Relaxed surfaces of RhHF4 (P21/c)

Miller indices refer to the conventional cell with roughly a = 5.2 Å, b = 4.8 Å, c = 5.3 Å, beta = 103.1°. A slab's termination, or an adsorbate's site, needn't be the most stable one. Unless it was free, the lattice is the bulk crystal's, which may come from another functional.

A (100) slab (24 F, 6 H and 6 Rh atoms), relaxed in r2SCAN:
36
Lattice="4.9033 0 0 0 5.275 0 0 0 29.6343" pbc="T T F"
H 3.711 3.858 7.843
F 3.232 2.786 7.912
F 4.144 4.896 7.879
F 0.806 1.763 9.034
F 1.593 4.438 9.131
Rh 4.849 0.085 9.698
Rh 2.411 2.747 9.717
F 3.221 1.035 10.287
F 4.015 3.696 10.389
F 0.63 0.412 11.519
F 1.66 2.898 11.556
H 4.826 0.959 12.247
H 2.298 3.502 12.265
F 4.127 1.489 12.958
F 2.967 4.122 12.972
F 1.517 0.836 14.22
F 0.677 3.473 14.219
Rh 4.774 1.765 14.815
Rh 2.322 4.402 14.819
F 3.969 0.056 15.414
F 3.128 2.694 15.415
F 0.516 2.045 16.662
F 1.675 4.678 16.676
H 4.749 2.665 17.37
H 2.374 5.208 17.387
F 3.082 0.48 18.116
F 4.111 3.269 18.078
F 1.564 2.471 19.246
F 0.769 5.132 19.348
Rh 2.397 0.807 19.936
Rh 4.863 3.42 19.918
F 4.044 1.728 20.504
F 3.258 4.404 20.6
F 0.78 3.381 21.722
F 1.692 1.271 21.755
H 1.26 2.308 21.792

A (001) slab (24 F, 6 H and 6 Rh atoms), relaxed in r2SCAN:
36
Lattice="4.9033 0 0 0 5.3949 0 0 0 28.1694" pbc="T T F"
F 3.37 0.76 6.935
F 4.209 3.585 7.417
Rh 4.84 0.016 7.845
H 4.828 2.706 7.798
F 0.586 1.859 8.173
F 1.631 4.537 8.549
F 4.115 5.389 9.634
F 3.118 2.69 9.968
H 2.451 1.832 10.315
Rh 2.462 4.526 10.321
F 1.798 0.968 10.668
F 0.827 3.668 11.028
F 3.282 4.538 12.14
F 4.261 1.836 12.484
H 0.015 0.974 12.837
Rh 0.018 3.672 12.837
F 0.676 0.113 13.188
F 1.66 2.8 13.526
F 4.112 3.676 14.644
F 3.128 0.968 14.982
H 2.467 0.107 15.332
Rh 2.469 2.804 15.332
F 1.809 4.64 15.686
F 0.831 1.939 16.03
F 3.279 2.808 17.141
F 4.25 0.113 17.501
Rh 0.01 1.95 17.849
H 4.902 4.644 17.854
F 0.666 3.786 18.201
F 1.664 1.087 18.536
F 4.083 1.939 19.62
F 3.038 4.617 19.997
Rh 2.389 1.065 20.325
H 2.377 3.77 20.371
F 1.757 2.891 20.752
F 0.918 0.321 21.234
